Relaxed crystal structures

Ni5Ga3B2 (P4/mbm), relaxed in r2SCAN:
{"group": "P4/mbm", "cell": {"a": 8.545, "c": 2.879}, "sites": [["Ni", "2c", 0, 0.5, 0.5], ["Ni", "8j", 0.0744, 0.2176, 0.5], ["Ga", "2a", 0, 0, 0], ["Ga", "4g", 0.1748, 0.6748, 0], ["B", "4g", 0.376, 0.876, 0]]}

Ni5Zn3B2 (P4/mbm), relaxed in r2SCAN:
{"group": "P4/mbm", "cell": {"a": 8.517, "c": 2.848}, "sites": [["Ni", "2c", 0, 0.5, 0.5], ["Ni", "8j", 0.0705, 0.2202, 0.5], ["Zn", "2a", 0, 0, 0], ["Zn", "4g", 0.177, 0.677, 0], ["B", "4g", 0.3759, 0.8759, 0]]}

Ni5Zn2SiB2 (P4/mbm), relaxed in r2SCAN:
{"group": "P4/mbm", "cell": {"a": 8.571, "c": 2.762}, "sites": [["Ni", "2c", 0, 0.5, 0.5], ["Ni", "8j", 0.0661, 0.2144, 0.5], ["Si", "2a", 0, 0, 0], ["Zn", "4g", 0.1776, 0.6776, 0], ["B", "4g", 0.3759, 0.8759, 0]]}

Ni5Ga2SiB2 (P4/mbm), relaxed in r2SCAN:
{"group": "P4/mbm", "cell": {"a": 8.51, "c": 2.839}, "sites": [["Ni", "2c", 0, 0.5, 0.5], ["Ni", "8j", 0.0817, 0.2087, 0.5], ["Si", "2a", 0, 0, 0], ["Ga", "4g", 0.1715, 0.6715, 0], ["B", "4g", 0.3745, 0.8745, 0]]}

Ni5BeGa2B2 (P4/mbm), relaxed in r2SCAN:
{"group": "P4/mbm", "cell": {"a": 8.393, "c": 2.787}, "sites": [["Ni", "2c", 0, 0.5, 0.5], ["Ni", "8j", 0.0673, 0.2093, 0.5], ["Be", "2a", 0, 0, 0], ["Ga", "4g", 0.177, 0.677, 0], ["B", "4g", 0.3729, 0.8729, 0]]}

Ni5Cd2GeB2 (P4/mbm), relaxed in r2SCAN:
{"group": "P4/mbm", "cell": {"a": 8.957, "c": 2.858}, "sites": [["Ni", "2c", 0, 0.5, 0.5], ["Ni", "8j", 0.0661, 0.2241, 0.5], ["Ge", "2a", 0, 0, 0], ["Cd", "4g", 0.1791, 0.6791, 0], ["B", "4g", 0.3795, 0.8795, 0]]}

FeNi4Zn2B2As (P4/mbm), relaxed in r2SCAN:
{"group": "P4/mbm", "cell": {"a": 8.675, "c": 2.833}, "sites": [["Fe", "2c", 0, 0.5, 0.5], ["Ni", "8j", 0.0758, 0.217, 0.5], ["As", "2a", 0, 0, 0], ["Zn", "4g", 0.174, 0.674, 0], ["B", "4g", 0.3784, 0.8784, 0]]}
